Relaxed structures: amorphous Si34N29C28B9 at 2.743 g/cm³

A learned potential made each cell by melting and quenching, and DFT then relaxed it at 0 K.

A cell of the glass, at a fixed density (9 B, 28 C, 29 N and 34 Si atoms), relaxed in r2SCAN+rVV10:
100
Lattice="10.2803 0 0 0 10.2803 0 0 0 10.2803" pbc="T T T"
Si 4.724 8.674 0.123
Si 7.392 9.961 0.058
C 5.412 3.832 0.225
N 7.174 1.37 0.404
B 0.758 3.503 0.497
N 5.229 7.039 0.559
Si 2.857 4.432 0.66
N 1.375 8.244 0.667
C 0.731 2.049 1.041
N 8.344 3.948 1.066
Si 1.174 9.899 1.072
C 3.007 0.525 1.212
Si 8.098 7.212 1.29
Si 9.783 4.673 1.448
N 7.615 8.925 1.512
C 5.832 3.394 1.579
N 2.393 5.83 1.65
Si 1.183 7.014 1.814
Si 6.26 1.591 1.877
C 9.674 6.413 1.926
Si 4.61 10.148 1.866
Si 2.484 1.99 2.062
N 3.072 3.543 2.113
N 6.991 6.135 2.223
Si 7.15 4.368 2.324
Si 5.364 6.795 2.319
B 0.033 1.564 2.389
C 10.152 10.254 2.456
Si 8.31 9.724 2.844
N 7.54 1.026 3.111
Si 2.944 4.934 3.084
C 0.963 7.753 3.449
B 0.537 9.295 3.357
N 4.397 5.763 3.492
C 4.28 9.354 3.503
N 10.049 2.411 3.583
N 2.371 1.611 3.749
Si 9.583 7.01 3.705
C 4.751 8.071 3.683
N 7.673 3.81 3.938
N 8.426 8.324 4.002
Si 8.361 2.128 4.205
Si 2.845 0.023 4.278
N 1.775 4.558 4.282
C 1.591 8.775 4.27
Si 1.281 2.823 4.437
B 4.45 6.772 4.56
N 9.545 5.792 4.952
Si 7.989 4.918 5.28
Si 1.002 5.686 5.402
Si 7.673 7.937 5.535
N 7.009 6.299 5.637
C 1.7 8.707 5.646
C 8.287 1.2 5.954
N 4.329 6.446 6.01
C 2.299 10.043 5.993
B 6.777 0.481 6.136
N 1.199 2.642 6.124
C 1.592 7.356 6.219
C 5.373 1.025 6.259
C 6.915 9.237 6.543
B 9.184 0.016 6.649
N 7.586 3.884 6.64
C 5.189 2.339 6.847
B 0.285 3.594 6.817
Si 3.907 0.114 6.902
Si 1.538 1.147 6.923
Si 5.767 5.982 6.883
C 8.502 8.836 6.942
B 6.191 3.495 7.045
Si 8.756 2.71 7.099
C 0.895 5.018 7.128
Si 3.288 7.252 7.115
N 0.063 0.46 7.488
B 0.772 6.682 7.465
C 4.093 2.583 7.7
C 3.988 8.813 7.795
Si 5.842 8.709 7.923
C 3.133 1.473 7.974
C 5.526 4.461 8.045
N 6.091 7.032 8.147
Si 2.319 4.782 8.332
C 4.1 3.9 8.398
N 2.74 6.466 8.623
N 0.319 7.529 8.562
Si 8.97 8.183 8.707
N 8.772 2.317 8.824
Si 9.738 0.848 9.055
C 3.251 9.073 9.167
C 6.377 4.413 9.449
Si 1.869 7.834 9.357
N 6.029 9.394 9.477
N 8.85 9.731 9.504
Si 2.723 0.646 9.608
Si 6.472 6.337 9.652
N 1.542 4.146 9.772
N 8.049 7.086 9.846
C 4.145 3.739 9.92
Si 7.682 2.954 10.036
C 0.889 0.977 10.16

A cell of the glass, at a fixed density (9 B, 28 C, 29 N and 34 Si atoms), relaxed in r2SCAN+rVV10:
100
Lattice="10.2803 0 0 0 10.2803 0 0 0 10.2803" pbc="T T T"
N 4.425 3.226 0.017
Si 1.99 6.062 0.068
Si 3.791 8.685 0.302
C 3.08 0.2 0.38
N 1.896 4.414 0.671
Si 4.317 1.667 0.822
N 2.652 7.502 0.843
Si 8.398 3.305 0.875
N 5.728 0.834 1.248
N 6.843 3.889 1.324
Si 6.039 6.809 1.339
N 5.228 8.439 1.273
Si 9.304 6.081 1.537
N 8.52 1.732 1.632
N 9.607 4.294 1.582
N 0.857 1.805 1.88
Si 0.941 3.647 1.888
Si 2.266 0.78 1.956
N 7.688 6.688 2.031
Si 7.041 1.227 2.24
N 3.403 2.061 2.223
Si 1.972 7.878 2.438
Si 5.566 9.709 2.369
Si 9.743 1.377 2.748
C 0.514 6.68 2.676
N 7.214 9.873 2.819
N 2.235 9.532 2.883
Si 6.391 3.896 2.999
N 4.783 4.491 3.094
B 1.799 5.778 3.112
Si 4.708 6.219 3.088
Si 3.51 3.377 3.343
C 1.865 4.255 3.364
N 6.474 2.257 3.501
C 2.988 6.782 3.56
Si 7.472 6.579 3.769
N 4.731 0.016 3.851
N 9.653 0.034 3.857
N 7.414 4.847 3.997
N 5.854 7.094 4.134
Si 8.187 9.34 4.111
B 10.036 6.693 4.158
C 9.866 2.449 4.283
Si 3.152 9.734 4.379
C 8.804 7.629 4.534
Si 5.36 1.537 4.594
N 4.031 2.599 4.789
C 9.029 3.211 4.795
N 2.082 0.667 5.084
Si 0.347 0.869 5.094
Si 1.456 4.623 5.13
C 3.096 6.898 5.09
B 8.069 4.313 5.168
C 10.247 5.662 5.219
Si 5.66 7.912 5.63
C 3.676 8.23 5.592
C 7.13 9.21 5.812
Si 2.872 2.056 5.905
C 2.669 5.855 5.862
N 1.595 3.18 6.039
N 6.04 1.342 6.164
Si 8.752 8.345 6.364
B 6.516 0.089 6.644
C 7.84 4.912 6.573
C 10.013 0.9 6.798
C 6.824 5.708 6.814
Si 9.548 5.669 6.889
C 5.89 6.605 7.048
B 10.026 9.77 7.221
Si 3.119 8.68 7.322
C 9.779 2.096 7.623
Si 0.916 3.27 7.603
Si 2.106 5.95 7.609
N 9.01 7.159 7.64
B 3.532 1.727 7.695
Si 5.643 1.905 7.831
N 0.598 4.972 7.795
N 1.832 7.681 7.824
C 3.455 0.083 7.905
C 6.179 0.019 8.25
B 4.761 9.722 8.412
C 8.897 1.889 8.647
C 2.206 2.388 8.673
Si 5.711 7.11 8.8
B 0.824 8.07 8.776
C 0.402 9.622 8.849
C 6.792 3.135 8.905
N 4.378 8.311 8.879
C 7.296 9.511 8.889
Si 8.969 0.043 8.968
N 2.978 5.415 8.995
B 8.516 7.313 9.002
Si 2.073 0.542 9.109
C 7.221 8.163 9.092
C 8.071 2.866 9.337
Si 2.896 3.769 9.695
C 0.435 6.902 9.761
N 5.781 5.942 10.085
C 9.415 6.69 10.095
Si 5.876 4.164 10.189

A cell of the glass, at a fixed density (9 B, 28 C, 29 N and 34 Si atoms), relaxed in r2SCAN+rVV10:
100
Lattice="10.2803 0 0 0 10.2803 0 0 0 10.2803" pbc="T T T"
Si 3.205 8.701 0.084
B 7.097 2.179 0.186
N 9.169 5.454 0.186
Si 1.743 2.87 0.399
B 5.225 5.411 0.653
Si 8.487 7.003 0.679
C 6.228 4.223 0.909
N 0.138 3.009 1.03
Si 2.496 5.736 0.956
Si 1.968 0.259 1.105
C 6.206 1.901 1.387
C 10.013 7.733 1.387
Si 9.55 1.58 1.505
N 2.584 1.829 1.511
Si 9.961 4.61 1.499
N 0.357 0.241 1.679
C 5.66 3.135 1.674
N 2.752 9.151 1.719
N 6.665 9.345 1.734
C 4.179 5.504 1.805
N 7.295 6.635 1.964
C 1.131 5.577 2.227
Si 6.024 0.499 2.535
Si 7.187 4.974 2.537
Si 10.133 9.111 2.528
B 0.196 6.846 2.628
N 8.778 4.403 2.753
Si 6.524 7.934 2.774
Si 4.621 3.964 2.982
B 4.216 6.386 3.041
Si 3.373 1.862 3.076
N 4.39 0.44 3.17
N 9.05 1.798 3.195
C 4.777 7.8 3.23
Si 3.56 9.143 3.213
B 8.419 0.59 3.738
N 9.09 9.584 3.805
N 6.146 4.421 3.895
Si 1.718 5.236 3.94
N 6.982 0.661 3.986
Si 9.211 3.335 4.058
C 10.081 7.072 4.085
C 3.518 5.803 4.313
C 2.18 1.506 4.522
N 7.006 7.875 4.49
N 2.353 8.934 4.52
C 1.462 2.555 4.692
C 0.766 3.682 4.702
Si 8.726 8.128 4.841
C 0.829 6.426 5.037
Si 5.281 7.89 5.049
C 3.812 6.625 5.408
Si 6.236 0.727 5.501
N 8.379 3.67 5.527
Si 6.635 3.845 5.556
Si 2.201 7.508 5.557
Si 2.137 10.277 5.633
C 4.996 9.575 5.906
N 5.737 2.341 5.959
Si 0.635 5.055 6.361
C 3.788 10.183 6.498
C 9.001 8.371 6.71
B 9.032 4.336 6.836
B 8.626 9.893 6.944
B 6.063 9.195 7.006
C 7.144 0.052 7.053
C 0.891 0.189 7.122
C 6.628 4.862 7.15
N 1.849 7.876 7.192
C 9.763 0.611 7.293
C 3.827 0.826 7.502
N 6.135 7.838 7.508
Si 5.222 2.015 7.641
N 2.001 5.089 7.583
C 7.908 5.495 7.591
Si 0.365 8.66 7.604
Si 7.812 7.394 7.917
N 9.209 3.48 8.126
C 7.013 1.137 8.19
Si 2.571 6.722 8.232
N 4.392 3.408 8.333
Si 2.21 0.827 8.379
Si 8.853 1.831 8.358
Si 2.694 3.818 8.612
Si 4.874 7.269 8.639
Si 5.725 4.438 8.663
N 1.816 2.364 9.002
Si 8.405 4.562 9.198
N 0.021 8.417 9.205
C 7.258 0.538 9.587
N 5.303 5.855 9.56
N 7.629 7.839 9.686
N 2.395 10.13 9.774
N 4.87 8.573 9.851
C 6.946 3.668 9.98
C 2.177 7.16 10.051
C 8.438 1.258 10.151
N 2.441 4.347 10.249
B 0.62 7.793 10.26
Si 6.529 9.123 10.274

A cell of the glass, at a fixed density (9 B, 28 C, 29 N and 34 Si atoms), relaxed in r2SCAN+rVV10:
100
Lattice="10.2803 0 0 0 10.2803 0 0 0 10.2803" pbc="T T T"
C 5.721 0.736 0.098
Si 3.329 4.128 0.052
N 1.711 3.431 0.199
N 4.965 6.745 0.211
N 7.055 8.677 0.161
Si 1.111 1.787 0.277
Si 0.381 4.628 0.253
N 7.708 5.82 0.41
C 1.727 9.384 0.366
C 2.426 0.465 0.491
N 7.956 2.389 0.459
C 1.073 6.295 0.62
Si 6.182 2.565 0.677
Si 6.632 7.101 0.719
C 0.656 8.927 1.138
B 0.188 7.436 1.183
Si 6.549 9.914 1.345
N 9.664 4.469 1.674
Si 8.842 1.581 1.782
N 0.326 1.655 1.847
N 3.578 4.801 1.761
Si 4.536 6.376 1.914
Si 8.535 5.735 1.957
N 9.294 7.353 2.03
N 8.192 10.265 1.969
Si 3.303 0.345 2.212
Si 2.1 5.903 2.179
Si 9.475 9.095 2.392
N 5.926 2.977 2.466
C 6.166 6.657 2.492
C 5.064 9.87 2.563
N 3.123 2.044 2.738
N 3.183 7.184 2.684
Si 4.245 3.387 2.847
B 9.777 3.576 2.811
N 8.679 2.605 3.137
Si 1.409 2.077 3.285
Si 7.244 3.245 3.673
C 1.437 5.115 3.691
Si 3.048 8.668 3.659
C 0.71 3.722 3.77
N 8.13 5.167 3.763
C 4.853 9.273 3.784
N 9.74 9.242 4.125
Si 6.811 6.326 4.153
N 4.273 4.111 4.386
N 1.337 1.01 4.642
C 0.532 5.809 4.745
N 7.367 7.821 4.713
B 9.323 5.314 4.873
Si 2.791 4.775 4.977
N 1.971 8.461 5.087
Si 6.145 8.983 5.059
Si 0.791 9.735 5.073
Si 8.588 8.839 5.338
C 6.804 2.874 5.447
B 0.416 4.152 5.425
N 7.369 10.146 5.454
N 6.051 5.74 5.638
Si 5.429 4.085 5.704
Si 1.45 6.92 5.946
C 1.785 3.616 5.999
B 1.329 1.285 6.108
N 2.983 6.082 6.107
C 9.335 4.615 6.262
Si 7.091 1.211 6.427
N 5.41 8.427 6.529
C 2.224 2.449 6.59
N 0.562 0.182 6.713
Si 8.026 3.487 6.768
Si 6.23 6.873 7.028
B 3.691 2.355 7.14
N 8.542 1.785 7.297
C 4.544 3.7 7.263
Si 3.689 5.316 7.478
Si 4.397 9.399 7.481
B 9.985 5.275 7.607
Si 9.141 7.919 7.56
C 0.506 6.783 7.655
C 4.392 1.056 7.788
C 5.905 0.848 7.879
C 7.762 6.844 7.931
Si 9.707 0.614 7.975
N 4.979 6.353 8.106
C 7.154 3.832 8.38
B 5.58 3.632 8.542
N 8.824 9.443 8.479
C 9.684 4.511 8.976
Si 7.972 5.4 9.021
C 3.523 9.072 9.021
C 6.478 0.445 9.11
Si 8.687 2.826 9.193
C 3.128 5.636 9.207
Si 1.685 6.858 9.227
N 10.164 1.594 9.319
C 4.447 6.336 9.335
B 7.596 9.523 9.298
C 2.377 8.562 9.576
Si 3.964 0.525 9.662
C 4.974 3.455 9.928

A cell of the glass, at a fixed density (9 B, 28 C, 29 N and 34 Si atoms), relaxed in r2SCAN+rVV10:
100
Lattice="10.2803 0 0 0 10.2803 0 0 0 10.2803" pbc="T T T"
N 0.691 3.821 0.065
B 8.304 5.946 0.093
Si 5.474 0.575 0.229
N 5.796 2.356 0.503
N 4.846 4.763 0.504
N 3.846 10.044 0.472
B 4.714 3.303 0.648
Si 7.729 8.78 0.637
C 1.198 1.077 0.72
Si 7.394 3.29 0.717
N 3.6 7.2 0.739
N 8.795 2.217 0.85
C 7.157 6.849 0.758
Si 0.233 7.684 0.818
C 3.296 2.68 1.033
C 2.312 1.916 1.056
N 6.57 9.969 1.287
Si 1.557 3.894 1.61
Si 3.574 8.736 1.632
Si 4.059 5.798 1.664
C 9.416 8.971 1.675
Si 0.551 10.217 2.153
N 0.61 6.745 2.292
C 7.47 4.142 2.423
N 2.73 4.928 2.435
Si 6.91 5.982 2.546
Si 9.22 2.345 2.552
N 0.373 3.445 2.78
Si 9.504 5.665 2.841
C 2.125 9.258 2.839
N 5.215 6.179 2.957
Si 6.129 9.993 3.06
C 4.585 8.924 3.204
N 10.026 0.964 3.258
C 7.747 3.059 3.364
Si 8.761 8.516 3.43
Si 1.456 7.602 3.606
C 8.174 6.834 3.656
C 3.41 9.851 3.76
N 5.572 1.186 3.865
B 2.654 5.118 3.935
Si 4.687 7.31 4.201
B 4.211 1.018 4.349
C 7.552 9.561 4.345
Si 0.519 3.771 4.517
N 9.965 5.246 4.53
C 2.872 6.585 4.589
Si 6.978 2.057 4.722
N 2.2 4.039 4.81
N 0.133 7.995 4.882
Si 10.018 0.963 4.982
C 8.132 0.489 5.212
Si 9.245 6.622 5.23
Si 3.117 9.587 5.528
N 9.996 2.62 5.552
B 6.873 8.942 5.714
C 1.289 0.223 5.812
C 3.843 1.595 5.857
C 5.768 7.7 5.915
N 6.659 4.855 6.098
C 2.574 6.749 6.101
C 4.493 0.205 6.384
B 4.779 2.744 6.359
Si 0.877 8.851 6.408
C 6.325 2.499 6.516
Si 2.603 4.149 6.535
Si 6.904 6.424 6.613
C 2.663 8.14 6.637
C 7.652 10.125 6.591
Si 2.27 1.365 6.926
N 4.29 3.976 6.859
N 8.555 6.857 6.878
C 2.182 5.814 7.035
Si 6.153 0.769 7.182
C 6.876 3.806 7.19
B 5.551 4.719 7.194
Si 10.21 2.815 7.275
N 1.659 2.916 7.351
B 4.942 7.352 7.38
N 10.1 8.91 7.702
C 3.66 8.122 7.931
N 9.544 4.206 8.032
N 5.699 6.218 8.088
Si 4.119 9.933 8.115
Si 8.902 10.139 8.063
B 8.083 4.16 8.267
N 2.64 0.494 8.431
N 9.67 1.502 8.433
C 1.821 6.017 8.45
Si 9.158 7.664 8.41
N 5.587 0.312 8.798
Si 0.401 5.097 9.147
N 8.202 8.976 9.234
Si 2.659 7.338 9.395
C 7.602 4.643 9.695
C 9.667 6.528 9.839
Si 6.082 5.692 9.853
Si 2.224 10.16 9.974
Si 10.161 2.196 10.082
N 1.534 8.548 10.172

A cell of the glass, at a fixed density (9 B, 28 C, 29 N and 34 Si atoms), relaxed in r2SCAN+rVV10:
100
Lattice="10.2803 0 0 0 10.2803 0 0 0 10.2803" pbc="T T T"
C 4.383 0.54 0.447
C 5.892 7.314 0.681
N 7.329 2.461 0.777
N 8.051 4.944 0.808
Si 7.592 0.709 0.88
C 5.664 0.383 1.147
C 4.722 1.772 1.072
N 2.425 3.632 1.134
Si 9.306 6.238 1.143
Si 4.393 6.308 1.125
C 9.851 2.669 1.323
C 0.685 5.51 1.362
N 1.563 7.985 1.437
N 1.209 0.246 1.492
N 5.052 4.662 1.513
B 8.337 3.291 1.605
Si 3.986 3.311 1.879
Si 0.904 3.824 2.071
B 1.509 6.643 2.147
Si 6.66 4.927 2.172
B 1.617 9.248 2.158
Si 10.116 1.091 2.32
Si 6.813 7.205 2.348
C 8.426 0.068 2.462
C 8.645 7.349 2.497
C 3.865 6.882 2.862
Si 5.681 9.923 2.854
B 8.884 8.868 2.968
C 7.75 3.718 3.128
C 2.53 6.334 3.293
N 5.973 8.335 3.34
C 4.332 3.019 3.692
C 9.238 6.422 3.713
C 1.901 9.149 3.728
B 5.572 2.055 3.847
N 1.116 3.86 3.798
B 4.676 7.681 3.796
N 5.325 0.69 4.012
B 1.507 7.426 3.986
C 7.088 2.642 4.067
Si 8.129 1.01 4.236
C 0.037 7.32 4.192
C 10.076 1.361 4.271
Si 2.442 4.854 4.433
B 3.105 8.637 4.407
C 9.634 8.67 4.369
Si 8.516 4.955 4.463
C 3.71 3.505 4.796
Si 0.61 10.024 4.836
Si 0.35 2.981 5.071
C 4.181 8.1 5.334
B 6.649 3.464 5.375
N 6.973 4.87 5.453
C 7.562 10.18 5.697
N 9.545 4.183 5.836
Si 8.446 8.533 5.8
N 2.408 5.547 6.063
Si 5.799 9.091 6.091
N 6.951 7.669 6.162
N 1.422 2.831 6.448
N 5.907 2.778 6.449
Si 4.164 2.787 6.54
Si 3.576 6.793 6.538
N 1.173 10.186 6.532
Si 6.647 6.07 6.642
C 7.962 0.591 6.993
N 3.505 1.268 7.174
Si 2.038 4.307 7.236
Si 1.758 1.379 7.324
N 5.048 6.079 7.331
C 9.458 8.37 7.381
Si 6.792 1.769 7.46
Si 9.566 4.426 7.609
Si 0.936 8.851 7.591
N 3.569 3.816 7.854
N 2.512 7.508 7.852
N 8.11 5.659 8.042
Si 4.567 0.247 8.158
Si 8.392 9.848 8.414
N 0.896 4.727 8.463
Si 4.589 4.973 8.592
Si 8.702 7.278 8.601
N 5.817 1.427 8.788
N 8.822 3.322 8.76
N 1.023 1.598 8.991
C 2.485 7.02 9.091
C 7.344 8.423 9.116
N 1.022 9.254 9.249
N 5.992 4.142 9.259
Si 7.673 4.501 9.411
Si 9.727 2.072 9.703
C 3.333 5.941 9.738
C 3.552 0.044 9.772
N 8.722 0.592 9.793
N 9.727 7.078 9.944
Si 1.72 0.342 10.029
C 6.515 7.942 9.999
Si 5.882 2.573 10.084
Si 1.027 7.799 10.108
Si 1.8 4.856 10.213
